Relaxed structures from a DFT study of Ga on Ag's site in Ag (Fm-3m)

They can include metastable forms and reference structures, such as a clean host or a free molecule. Learned potentials proposed many of the starting structures, and made any amorphous part.

A periodic cell (Ag107Ga), relaxed in PBEsol:
108
Lattice="0 -12.1608 0 -12.1608 0 0 0 0 -12.1608" pbc="T T T"
Ag -0.004 -12.15 -12.155
Ag -10.15 -10.134 -12.155
Ag -2.019 -10.134 -12.155
Ag -0.004 -8.119 -12.155
Ag -10.15 -12.15 -10.14
Ag -2.019 -12.15 -10.14
Ag -8.1 -10.134 -10.14
Ag -4.068 -10.134 -10.139
Ga -0.005 -10.135 -10.14
Ag -10.15 -8.119 -10.139
Ag -6.084 -8.101 -10.139
Ag -2.019 -8.119 -10.14
Ag -8.114 -6.084 -10.139
Ag -4.054 -6.084 -10.14
Ag -0.004 -6.069 -10.14
Ag -10.131 -4.054 -10.14
Ag -6.084 -4.054 -10.14
Ag -2.038 -4.054 -10.14
Ag -8.114 -2.024 -10.14
Ag -4.054 -2.024 -10.14
Ag -0.004 -2.038 -10.14
Ag -6.084 -0.007 -10.14
Ag -8.115 -12.159 -8.114
Ag -4.053 -12.16 -8.114
Ag -0.004 -12.15 -8.125
Ag -10.15 -10.134 -8.125
Ag -6.084 -10.134 -8.106
Ag -2.019 -10.134 -8.124
Ag -8.115 -8.109 -8.115
Ag -4.053 -8.109 -8.114
Ag -0.004 -8.119 -8.124
Ag -10.14 -6.085 -8.115
Ag -6.084 -6.08 -8.114
Ag -2.029 -6.084 -8.114
Ag -8.111 -4.054 -8.114
Ag -4.058 -4.054 -8.114
Ag -0.004 -4.054 -8.106
Ag -10.14 -2.023 -8.115
Ag -6.084 -2.027 -8.114
Ag -2.029 -2.023 -8.114
Ag -10.139 -12.159 -6.09
Ag -2.029 -12.159 -6.09
Ag -8.114 -10.134 -6.089
Ag -4.054 -10.134 -6.089
Ag -0.004 -10.134 -6.075
Ag -10.139 -8.109 -6.09
Ag -6.084 -8.108 -6.086
Ag -2.029 -8.109 -6.09
Ag -8.111 -6.08 -6.086
Ag -4.058 -6.08 -6.086
Ag -0.004 -6.083 -6.089
Ag -10.139 -4.054 -6.086
Ag -6.084 -4.054 -6.086
Ag -2.03 -4.054 -6.085
Ag -8.111 -2.027 -6.086
Ag -4.058 -2.027 -6.086
Ag -0.004 -2.024 -6.089
Ag -6.084 0.001 -6.085
Ag -10.131 -10.134 -4.059
Ag -6.084 -10.134 -4.059
Ag -2.038 -10.134 -4.059
Ag -8.111 -8.108 -4.059
Ag -4.058 -8.108 -4.059
Ag -0.004 -8.1 -4.059
Ag -10.139 -6.08 -4.059
Ag -6.084 -6.08 -4.059
Ag -2.03 -6.08 -4.059
Ag -8.111 -4.054 -4.059
Ag -4.058 -4.054 -4.059
Ag -0.004 -4.054 -4.059
Ag -10.139 -2.027 -4.059
Ag -6.084 -2.027 -4.059
Ag -2.03 -2.027 -4.059
Ag -8.111 0.001 -4.059
Ag -4.058 0.001 -4.059
Ag -0.004 -0.007 -4.059
Ag -10.139 -12.16 -2.028
Ag -2.029 -12.159 -2.028
Ag -8.114 -10.134 -2.029
Ag -4.054 -10.134 -2.029
Ag -0.004 -10.134 -2.043
Ag -10.139 -8.109 -2.028
Ag -6.084 -8.108 -2.033
Ag -2.029 -8.109 -2.028
Ag -8.111 -6.081 -2.033
Ag -4.058 -6.081 -2.033
Ag -0.004 -6.084 -2.029
Ag -10.139 -4.054 -2.033
Ag -6.084 -4.054 -2.033
Ag -2.03 -4.054 -2.033
Ag -8.111 -2.027 -2.033
Ag -4.058 -2.027 -2.033
Ag -0.004 -2.024 -2.029
Ag -6.084 0.001 -2.033
Ag -8.115 -12.16 -0.004
Ag -4.053 -12.159 -0.004
Ag -6.084 -10.134 -0.013
Ag -8.115 -8.109 -0.004
Ag -4.053 -8.109 -0.004
Ag -10.139 -6.085 -0.004
Ag -6.084 -6.08 -0.005
Ag -2.029 -6.085 -0.004
Ag -8.11 -4.054 -0.005
Ag -4.058 -4.054 -0.005
Ag -0.004 -4.054 -0.013
Ag -10.139 -2.023 -0.004
Ag -6.084 -2.027 -0.005
Ag -2.029 -2.023 -0.004
